Relaxed surfaces of Rh5Si2Ge (P2/m)

Miller indices refer to the conventional cell with roughly a = 5.4 Å, b = 3.9 Å, c = 10.3 Å, beta = 90.3°. A slab's termination, or an adsorbate's site, needn't be the most stable one. Unless it was free, the lattice is the bulk crystal's, which may come from another functional.

A (210) slab with Ge9Rh15 beyond the crystal's formula (16 Ge, 50 Rh and 14 Si atoms), relaxed in r2SCAN:
80
Lattice="9.4823 0 0 -0.0103 10.2572 0 0 0 24.6602" pbc="T T F"
Ge 6.467 6.922 7.1
Ge 1.732 8.403 7.062
Rh 8.925 7.427 7.348
Rh 4.173 7.926 7.366
Rh 2.213 5.906 7.626
Rh 6.87 9.376 7.604
Ge 4.672 0.055 7.686
Ge 9.412 5.108 7.677
Rh 0.189 10.189 8.137
Rh 4.884 5.172 8.198
Rh 2.674 1.211 8.348
Ge 7.753 1.536 8.34
Rh 7.429 3.981 8.405
Rh 5.281 2.261 8.543
Si 3.026 3.583 8.515
Rh 0.598 2.974 8.576
Si 3.498 6.792 9.373
Ge 8.258 8.651 9.43
Rh 5.884 7.431 9.508
Rh 1.21 7.881 9.464
Rh 3.697 9.244 9.749
Rh 8.514 6.128 9.822
Si 6.328 5.163 10.149
Si 1.562 10.245 10.09
Rh 6.391 0.056 10.245
Rh 1.649 5.087 10.211
Rh 8.955 1.233 10.547
Si 9.072 3.685 10.617
Rh 4.219 3.97 10.597
Ge 4.375 1.479 10.671
Rh 2.036 2.243 10.817
Rh 6.771 2.921 10.87
Rh 2.724 7.323 11.588
Rh 7.455 8.003 11.636
Si 0.368 6.658 11.713
Ge 5.071 8.697 11.703
Rh 0.496 9.135 11.896
Rh 5.286 6.186 12.027
Si 3.083 5.122 12.33
Rh 7.824 5.122 12.33
Rh 3.078 10.251 12.33
Si 7.819 10.251 12.33
Rh 0.879 4.058 12.633
Rh 5.669 1.109 12.764
Si 5.798 3.587 12.947
Ge 1.094 1.547 12.958
Rh 8.193 2.242 13.024
Rh 3.442 2.921 13.072
Rh 8.877 7.323 13.79
Rh 4.13 8.002 13.843
Si 6.576 6.56 14.043
Ge 1.79 8.765 13.989
Rh 1.947 6.274 14.063
Rh 6.693 9.012 14.113
Rh 4.516 5.157 14.449
Rh 9.257 10.189 14.415
Si 9.32 5.081 14.511
Si 4.603 -0.001 14.571
Rh 7.133 4.117 14.838
Rh 2.469 1.001 14.912
Ge 7.39 1.593 15.231
Rh 4.956 2.363 15.196
Rh 0.282 2.814 15.153
Si 2.668 3.453 15.288
Si 3.14 6.662 16.145
Rh 5.568 7.27 16.085
Rh 0.885 7.984 16.118
Rh 8.219 6.264 16.255
Ge 7.895 8.708 16.321
Rh 3.492 9.033 16.313
Rh 5.976 0.055 16.523
Rh 1.282 5.072 16.462
Rh 3.953 4.338 17.035
Ge 6.236 5.137 16.983
Ge 1.494 10.19 16.974
Rh 8.778 0.868 17.057
Rh 1.992 2.318 17.294
Rh 6.723 2.818 17.312
Ge 4.433 1.841 17.598
Ge 9.181 3.323 17.56

A (210) slab with Ge6Rh10 beyond the crystal's formula (14 Ge, 50 Rh and 16 Si atoms), relaxed in r2SCAN:
80
Lattice="9.4823 0 0 -0.0103 10.2572 0 0 0 24.6602" pbc="T T F"
Ge 6.455 6.874 7.112
Ge 1.7 8.36 7.053
Rh 8.918 7.286 7.368
Rh 4.166 7.921 7.353
Rh 2.188 5.891 7.627
Rh 6.86 9.334 7.586
Ge 4.673 0.049 7.674
Si 0.038 5.131 8.016
Rh 0.187 10.163 8.124
Rh 4.842 5.155 8.185
Ge 7.773 1.601 8.312
Rh 7.433 4.113 8.295
Rh 2.686 1.222 8.37
Rh 5.321 2.255 8.524
Si 3.005 3.58 8.51
Rh 0.552 2.946 8.582
Si 3.488 6.797 9.357
Ge 8.242 8.64 9.418
Rh 5.878 7.424 9.51
Rh 1.195 7.873 9.459
Rh 3.687 9.237 9.735
Rh 8.49 6.163 9.888
Si 6.313 5.149 10.109
Si 1.55 10.219 10.098
Rh 6.385 0.043 10.228
Rh 1.603 5.052 10.193
Rh 8.95 1.167 10.531
Ge 4.359 1.457 10.634
Rh 4.21 3.94 10.588
Si 9.127 3.602 10.7
Rh 2.013 2.222 10.845
Rh 6.819 2.936 10.792
Rh 2.71 7.303 11.574
Rh 7.438 8.014 11.672
Ge 5.061 8.696 11.675
Si 0.36 6.64 11.781
Rh 0.501 9.095 11.931
Rh 5.264 6.16 11.988
Si 3.083 5.122 12.33
Rh 7.824 5.122 12.33
Rh 3.078 10.251 12.33
Si 7.819 10.251 12.33
Rh 5.665 1.15 12.729
Rh 0.902 4.085 12.672
Si 5.805 3.605 12.879
Ge 1.104 1.548 12.985
Rh 8.21 2.23 12.988
Rh 3.455 2.941 13.086
Rh 4.153 8.022 13.815
Rh 8.829 7.309 13.869
Si 6.521 6.643 13.961
Ge 1.806 8.787 14.026
Rh 1.956 6.304 14.073
Rh 6.698 9.077 14.129
Rh 9.263 10.202 14.433
Rh 4.563 5.192 14.467
Si 4.615 0.025 14.562
Si 9.335 5.096 14.551
Rh 7.158 4.081 14.772
Rh 2.478 1.007 14.925
Rh 0.287 2.82 15.15
Ge 7.406 1.605 15.242
Rh 4.97 2.371 15.201
Si 2.678 3.447 15.303
Rh 5.614 7.298 16.078
Rh 0.845 7.99 16.136
Si 3.161 6.665 16.15
Ge 7.874 8.643 16.348
Rh 3.48 9.022 16.29
Rh 8.215 6.131 16.365
Rh 5.979 0.081 16.537
Rh 1.324 5.089 16.475
Si 6.128 5.114 16.644
Rh 3.977 4.354 17.033
Ge 1.493 10.195 16.987
Rh 8.788 0.91 17.075
Rh 2 2.324 17.307
Rh 6.73 2.958 17.292
Ge 9.193 3.371 17.548
Ge 4.465 1.885 17.607

A (210) slab with Ge3Rh5 beyond the crystal's formula (12 Ge, 50 Rh and 18 Si atoms), relaxed in r2SCAN:
80
Lattice="9.4823 0 0 -0.0103 10.2572 0 0 0 24.6602" pbc="T T F"
Ge 6.428 6.943 7.101
Ge 1.689 8.388 7.057
Rh 8.898 7.303 7.368
Rh 4.166 8.032 7.37
Rh 2.182 5.932 7.602
Rh 6.841 9.413 7.593
Si 4.749 0.024 7.967
Si 0.042 5.14 8.003
Rh 0.175 10.176 8.113
Rh 4.852 5.176 8.178
Rh 2.712 1.144 8.323
Ge 7.782 1.599 8.286
Rh 7.458 4.076 8.354
Rh 5.311 2.239 8.536
Si 3.036 3.534 8.49
Rh 0.598 2.953 8.553
Si 3.478 6.802 9.34
Ge 8.229 8.649 9.404
Rh 5.869 7.433 9.51
Rh 1.188 7.877 9.466
Rh 3.665 9.213 9.789
Rh 8.484 6.165 9.878
Si 6.302 5.168 10.129
Si 1.534 10.233 10.076
Rh 6.347 0.054 10.223
Rh 1.61 5.067 10.167
Rh 8.934 1.202 10.516
Si 9.093 3.646 10.633
Rh 4.204 3.98 10.573
Ge 4.382 1.509 10.696
Rh 2.036 2.218 10.794
Rh 6.793 2.943 10.83
Rh 2.704 7.294 11.593
Rh 7.435 8.026 11.657
Ge 5.064 8.699 11.722
Si 0.364 6.642 11.755
Rh 0.485 9.12 11.903
Rh 5.273 6.18 12.036
Si 3.083 5.122 12.33
Rh 7.824 5.122 12.33
Rh 3.078 10.251 12.33
Si 7.819 10.251 12.33
Rh 0.892 4.064 12.624
Rh 5.681 1.124 12.757
Ge 1.102 1.546 12.938
Si 5.801 3.602 12.906
Rh 8.213 2.219 13.004
Rh 3.461 2.95 13.068
Rh 8.854 7.301 13.83
Rh 4.13 8.026 13.867
Si 6.555 6.598 14.027
Ge 1.784 8.735 13.965
Rh 1.961 6.265 14.087
Rh 6.714 9.042 14.144
Rh 9.3 10.191 14.437
Si 9.346 5.076 14.531
Rh 4.556 5.177 14.493
Si 4.632 0.012 14.584
Rh 7.164 4.079 14.782
Rh 2.5 1.032 14.871
Rh 4.977 2.368 15.194
Rh 0.297 2.811 15.151
Ge 7.419 1.595 15.256
Si 2.687 3.443 15.32
Rh 5.568 7.291 16.107
Rh 0.854 8.006 16.124
Si 3.13 6.71 16.17
Rh 8.19 6.168 16.307
Rh 3.454 9.101 16.337
Ge 7.866 8.645 16.375
Rh 5.991 0.069 16.547
Rh 1.314 5.068 16.482
Si 6.124 5.104 16.658
Si 1.416 10.22 16.694
Rh 8.807 0.831 17.067
Rh 3.983 4.312 17.058
Rh 2 2.213 17.29
Rh 6.75 2.942 17.292
Ge 4.476 1.857 17.604
Ge 9.22 3.301 17.559

A (210) slab with Ge6Rh10 beyond the crystal's formula (14 Ge, 50 Rh and 16 Si atoms), relaxed in r2SCAN:
80
Lattice="9.4823 0 0 -0.0103 10.2572 0 0 0 24.6602" pbc="T T F"
Ge 1.741 8.395 7.069
Si 6.475 6.952 7.261
Rh 8.882 7.397 7.355
Rh 4.221 7.91 7.369
Rh 2.237 5.915 7.62
Rh 6.846 9.315 7.605
Ge 4.672 0.054 7.675
Ge 9.442 5.102 7.7
Rh 0.187 10.181 8.129
Rh 4.916 5.197 8.187
Rh 2.68 1.211 8.345
Ge 7.761 1.548 8.348
Rh 7.436 3.996 8.399
Rh 5.287 2.262 8.533
Si 3.036 3.583 8.508
Rh 0.598 2.958 8.574
Si 3.502 6.793 9.377
Ge 8.269 8.666 9.442
Rh 5.884 7.428 9.532
Rh 1.211 7.879 9.458
Rh 3.702 9.242 9.749
Rh 8.513 6.133 9.832
Si 1.567 10.24 10.085
Rh 6.393 0.055 10.242
Rh 1.648 5.081 10.196
Si 6.334 5.156 10.159
Rh 8.962 1.221 10.55
Si 9.076 3.68 10.613
Rh 4.222 3.975 10.59
Ge 4.378 1.481 10.662
Rh 2.042 2.241 10.815
Rh 6.777 2.919 10.862
Rh 2.721 7.317 11.589
Rh 7.455 8.006 11.643
Si 0.37 6.649 11.721
Ge 5.071 8.713 11.718
Rh 0.501 9.129 11.897
Rh 5.285 6.185 12.036
Si 3.083 5.122 12.33
Rh 7.824 5.122 12.33
Rh 3.078 10.251 12.33
Si 7.819 10.251 12.33
Rh 0.881 4.06 12.625
Rh 5.665 1.116 12.763
Ge 1.095 1.532 12.942
Si 5.796 3.596 12.939
Rh 8.193 2.238 13.018
Rh 3.445 2.928 13.072
Rh 8.871 7.325 13.798
Rh 4.124 8.004 13.846
Si 6.572 6.565 14.047
Ge 1.787 8.763 13.998
Rh 1.943 6.27 14.07
Rh 6.686 9.023 14.11
Rh 9.254 10.189 14.418
Si 9.314 5.088 14.501
Rh 4.518 5.163 14.464
Si 4.599 0.004 14.575
Rh 7.135 4.111 14.828
Rh 2.464 1.003 14.912
Rh 0.282 2.816 15.128
Ge 7.379 1.579 15.218
Rh 4.955 2.365 15.203
Si 2.664 3.451 15.283
Rh 5.567 7.287 16.086
Rh 0.878 7.983 16.127
Si 3.129 6.661 16.152
Rh 8.212 6.249 16.261
Ge 7.887 8.697 16.313
Rh 3.485 9.034 16.315
Rh 5.978 0.064 16.531
Rh 1.249 5.048 16.473
Rh 3.928 4.329 17.04
Ge 6.206 5.142 16.96
Ge 1.494 10.19 16.986
Rh 8.802 0.929 17.055
Rh 1.945 2.334 17.291
Rh 6.766 2.847 17.305
Si 9.173 3.293 17.399
Ge 4.425 1.85 17.591

A (210) slab with Ge3Rh5 beyond the crystal's formula (12 Ge, 50 Rh and 18 Si atoms), relaxed in r2SCAN:
80
Lattice="9.4823 0 0 -0.0103 10.2572 0 0 0 24.6602" pbc="T T F"
Ge 1.71 8.347 7.068
Si 6.475 6.799 7.291
Rh 8.892 7.222 7.364
Rh 4.199 7.884 7.364
Rh 6.819 9.155 7.547
Rh 2.206 5.885 7.637
Ge 4.706 0.042 7.68
Si 0.072 5.12 8.06
Rh 0.174 10.158 8.114
Rh 7.419 4.207 8.221
Rh 4.844 5.17 8.175
Ge 7.786 1.663 8.332
Rh 2.703 1.223 8.369
Rh 5.34 2.27 8.505
Si 3.002 3.576 8.504
Rh 0.532 2.931 8.594
Si 3.48 6.799 9.373
Ge 8.241 8.649 9.411
Rh 5.871 7.415 9.533
Rh 1.186 7.879 9.456
Rh 3.691 9.232 9.734
Rh 8.484 6.182 9.906
Si 6.323 5.136 10.105
Si 1.552 10.212 10.094
Rh 6.389 0.04 10.179
Rh 1.59 5.042 10.198
Rh 8.958 1.139 10.538
Ge 4.36 1.452 10.608
Rh 4.212 3.935 10.581
Si 9.156 3.565 10.742
Rh 2.015 2.218 10.849
Rh 6.843 2.941 10.759
Rh 2.695 7.301 11.578
Rh 7.435 8.024 11.682
Ge 5.064 8.726 11.686
Si 0.35 6.642 11.801
Rh 5.252 6.161 11.967
Rh 0.506 9.095 11.954
Si 3.083 5.122 12.33
Rh 7.824 5.122 12.33
Rh 3.078 10.251 12.33
Si 7.819 10.251 12.33
Rh 5.659 1.149 12.706
Rh 0.914 4.084 12.693
Si 5.816 3.602 12.859
Ge 1.102 1.519 12.974
Rh 8.213 2.22 12.978
Rh 3.47 2.943 13.082
Rh 4.151 8.027 13.811
Si 6.492 6.68 13.919
Rh 8.805 7.303 13.902
Rh 1.953 6.309 14.079
Ge 1.806 8.792 14.053
Rh 6.69 9.106 14.122
Rh 4.575 5.202 14.462
Rh 9.259 10.205 14.482
Si 4.614 0.033 14.566
Si 9.325 5.108 14.555
Rh 7.164 4.063 14.755
Rh 2.475 1.012 14.926
Rh 0.294 2.829 15.127
Ge 7.407 1.595 15.249
Rh 4.979 2.366 15.204
Si 2.686 3.446 15.288
Rh 5.634 7.314 16.066
Si 3.164 6.668 16.156
Rh 0.826 7.975 16.156
Ge 7.862 8.582 16.328
Rh 3.463 9.022 16.291
Rh 8.229 6.037 16.439
Rh 5.992 0.086 16.546
Rh 1.322 5.074 16.486
Si 6.093 5.124 16.6
Rh 3.96 4.359 17.024
Ge 1.46 10.202 16.98
Rh 8.829 1.09 17.113
Rh 1.967 2.36 17.296
Rh 6.756 3.022 17.297
Si 9.173 3.446 17.369
Ge 4.456 1.898 17.592

A (210) slab with Ge8Rh12 beyond the crystal's formula (16 Ge, 52 Rh and 16 Si atoms), relaxed in r2SCAN:
84
Lattice="9.4823 0 0 -0.0103 10.2572 0 0 0 25.449" pbc="T T F"
Ge 4.696 0.029 7.249
Ge 9.455 5.137 7.237
Rh 9.285 0.048 7.525
Rh 2.503 1.041 7.488
Rh 7.254 4.098 7.51
Rh 4.453 5.14 7.608
Ge 7.566 1.727 7.795
Ge 2.817 3.396 7.83
Rh 5.124 2.281 7.914
Rh 0.364 2.892 7.936
Ge 7.937 8.501 8.373
Si 3.229 6.877 8.548
Rh 1.02 7.892 8.702
Rh 5.696 7.424 8.75
Rh 8.28 6.202 9.019
Rh 3.522 9.161 9.005
Si 6.137 5.176 9.238
Si 1.392 10.192 9.207
Rh 6.306 0.012 9.316
Rh 1.546 5.13 9.296
Rh 8.871 1.181 9.933
Rh 2.028 2.102 10.041
Rh 4.151 3.971 10.01
Ge 4.412 1.503 10.094
Rh 6.812 3.039 10.079
Si 9.172 3.586 10.083
Si 0.231 6.811 10.773
Rh 2.612 7.202 10.9
Rh 7.395 8.103 10.878
Ge 4.98 8.604 10.862
Rh 0.518 9.204 11.175
Rh 5.343 6.108 11.325
Rh 7.938 5.127 11.607
Rh 3.168 10.244 11.717
Si 7.864 10.256 11.699
Si 3.171 5.13 11.792
Rh 1.041 4.035 11.929
Rh 5.793 1.162 12.028
Si 5.821 3.623 12.194
Ge 1.149 1.569 12.273
Rh 8.267 2.316 12.353
Rh 3.527 2.864 12.45
Rh 8.924 7.377 12.999
Rh 4.183 7.925 13.096
Ge 1.819 8.672 13.176
Si 6.63 6.618 13.255
Rh 6.658 9.079 13.42
Rh 1.927 6.206 13.52
Si 9.28 5.111 13.657
Si 4.577 10.242 13.75
Rh 9.272 10.254 13.732
Rh 4.513 5.115 13.842
Rh 7.108 4.133 14.124
Rh 2.45 1.038 14.274
Rh 0.357 3.039 14.549
Ge 7.471 1.637 14.587
Rh 5.055 2.138 14.571
Si 2.738 3.43 14.676
Rh 8.3 6.27 15.439
Si 3.279 6.656 15.366
Rh 5.639 7.202 15.37
Rh 0.94 8.139 15.408
Ge 8.039 8.738 15.354
Rh 3.58 9.06 15.516
Rh 6.144 10.23 16.133
Si 1.577 0.049 16.242
Rh 1.422 5.112 16.153
Si 6.313 5.066 16.211
Rh 8.928 1.08 16.444
Rh 4.171 4.039 16.43
Rh 1.948 2.349 16.747
Rh 6.754 2.817 16.699
Si 9.222 3.364 16.901
Ge 4.513 1.74 17.076
Rh 2.604 7.349 17.513
Rh 7.326 7.96 17.535
Ge 0.151 6.845 17.619
Ge 4.885 8.515 17.654
Rh 7.998 5.101 17.841
Rh 5.197 6.143 17.939
Rh 3.166 10.193 17.924
Rh 0.465 9.2 17.961
Ge 2.996 5.104 18.212
Ge 7.755 10.212 18.2

A (210) slab (10 Ge, 50 Rh and 20 Si atoms), relaxed in r2SCAN:
80
Lattice="9.4823 0 0 -0.0103 10.2572 0 0 0 24.6602" pbc="T T F"
Ge 1.685 8.378 7.066
Si 6.425 6.95 7.255
Rh 8.84 7.26 7.37
Rh 4.196 7.994 7.376
Rh 2.19 5.931 7.605
Rh 6.81 9.329 7.585
Si 4.744 0.019 7.954
Si 0.053 5.136 8.028
Rh 0.157 10.162 8.101
Rh 4.865 5.204 8.162
Rh 2.709 1.148 8.316
Ge 7.783 1.627 8.293
Rh 7.442 4.12 8.308
Rh 5.315 2.235 8.522
Si 3.031 3.539 8.481
Rh 0.581 2.947 8.56
Si 3.469 6.802 9.352
Ge 8.229 8.657 9.415
Rh 5.864 7.431 9.531
Rh 1.178 7.874 9.462
Rh 3.661 9.213 9.781
Rh 8.472 6.17 9.889
Si 6.303 5.157 10.124
Si 1.529 10.228 10.068
Rh 6.344 0.049 10.211
Rh 1.598 5.064 10.168
Rh 8.936 1.184 10.514
Rh 4.2 3.978 10.558
Ge 4.38 1.507 10.683
Si 9.11 3.624 10.66
Rh 2.034 2.214 10.793
Rh 6.805 2.946 10.806
Rh 2.696 7.291 11.596
Rh 7.431 8.029 11.67
Ge 5.056 8.71 11.726
Si 0.352 6.647 11.762
Rh 0.488 9.116 11.91
Rh 5.265 6.177 12.023
Si 3.083 5.122 12.33
Rh 7.824 5.122 12.33
Rh 3.078 10.251 12.33
Si 7.819 10.251 12.33
Rh 0.9 4.068 12.637
Rh 5.678 1.128 12.751
Ge 1.109 1.534 12.934
Si 5.814 3.598 12.898
Rh 8.217 2.215 12.99
Rh 3.47 2.953 13.064
Rh 8.843 7.298 13.854
Rh 4.132 8.03 13.867
Si 6.538 6.621 14
Ge 1.786 8.738 13.977
Rh 1.965 6.266 14.102
Rh 6.712 9.061 14.146
Rh 9.304 10.195 14.449
Si 9.345 5.087 14.536
Rh 4.568 5.18 14.492
Si 4.636 0.017 14.593
Rh 7.176 4.074 14.771
Rh 2.505 1.031 14.879
Rh 0.302 2.813 15.129
Ge 7.419 1.588 15.245
Rh 4.988 2.37 15.199
Si 2.696 3.442 15.308
Rh 5.584 7.298 16.1
Rh 0.85 8.009 16.139
Si 3.135 6.705 16.179
Rh 3.456 9.096 16.344
Rh 8.206 6.124 16.352
Ge 7.865 8.618 16.367
Rh 1.301 5.041 16.498
Rh 6.009 0.083 16.559
Si 6.112 5.109 16.632
Si 1.422 10.226 16.707
Rh 8.838 0.915 17.075
Rh 3.976 4.314 17.055
Rh 1.97 2.25 17.284
Rh 6.808 2.984 17.291
Si 9.223 3.294 17.406
Ge 4.48 1.867 17.595

A (210) slab with Ge2 beyond the crystal's formula (12 Ge, 50 Rh and 20 Si atoms), relaxed in r2SCAN:
82
Lattice="9.4823 0 0 -0.0103 10.2572 0 0 0 26.2909" pbc="T T F"
Ge 1.217 1.554 7.283
Ge 1.749 8.298 7.841
Si 6.486 6.947 8.078
Rh 8.906 7.299 8.18
Rh 4.246 7.977 8.193
Rh 2.255 5.841 8.435
Rh 6.894 9.314 8.441
Si 4.833 0.005 8.774
Si 0.061 5.165 8.826
Rh 0.208 10.214 8.824
Rh 4.985 5.196 8.991
Rh 2.788 1.16 9.062
Ge 7.721 1.52 9.075
Rh 0.731 2.951 9.251
Si 3.135 3.565 9.256
Rh 7.574 3.981 9.281
Rh 5.306 2.254 9.384
Si 3.505 6.786 10.159
Rh 1.213 7.894 10.244
Ge 8.279 8.669 10.293
Rh 5.875 7.439 10.352
Rh 3.673 9.221 10.574
Rh 8.473 6.202 10.691
Si 1.556 10.251 10.833
Rh 6.333 0.067 11.039
Rh 1.576 5.067 10.991
Si 6.325 5.156 10.984
Rh 8.924 1.197 11.262
Si 9.071 3.631 11.42
Rh 4.19 4.007 11.381
Ge 4.396 1.543 11.578
Rh 2.026 2.22 11.574
Rh 6.754 2.922 11.699
Rh 2.725 7.299 12.404
Si 0.39 6.631 12.54
Rh 7.397 8.044 12.507
Ge 5.032 8.709 12.551
Rh 0.472 9.142 12.662
Rh 5.284 6.185 12.858
Si 3.083 5.122 13.145
Rh 7.824 5.122 13.145
Rh 3.078 10.251 13.145
Si 7.819 10.251 13.145
Rh 0.881 4.059 13.433
Rh 5.694 1.102 13.629
Ge 1.133 1.535 13.739
Rh 8.251 2.2 13.784
Si 5.776 3.614 13.751
Rh 3.44 2.945 13.887
Rh 8.894 7.323 14.592
Rh 4.139 8.024 14.717
Ge 1.769 8.701 14.713
Rh 1.975 6.237 14.91
Si 6.577 6.613 14.871
Rh 6.724 9.047 15.029
Si 9.323 5.088 15.307
Rh 4.59 5.178 15.3
Rh 9.315 10.178 15.252
Si 4.599 10.25 15.458
Rh 7.175 4.042 15.6
Rh 2.493 1.023 15.717
Rh 0.291 2.806 15.938
Ge 7.369 1.575 15.998
Rh 4.953 2.351 16.047
Si 2.66 3.458 16.132
Rh 0.86 7.991 16.907
Rh 8.073 6.264 17.01
Si 3.031 6.679 17.035
Rh 5.435 7.293 17.04
Ge 7.927 8.724 17.216
Rh 3.378 9.084 17.229
Rh 1.18 5.048 17.3
Rh 5.958 0.03 17.467
Si 6.105 5.079 17.465
Si 1.333 10.239 17.517
Rh 8.754 0.93 17.85
Rh 3.911 4.403 17.856
Rh 1.92 2.268 18.098
Rh 6.742 2.945 18.111
Si 9.162 3.297 18.213
Ge 4.417 1.947 18.45
Ge 4.949 8.691 19.008
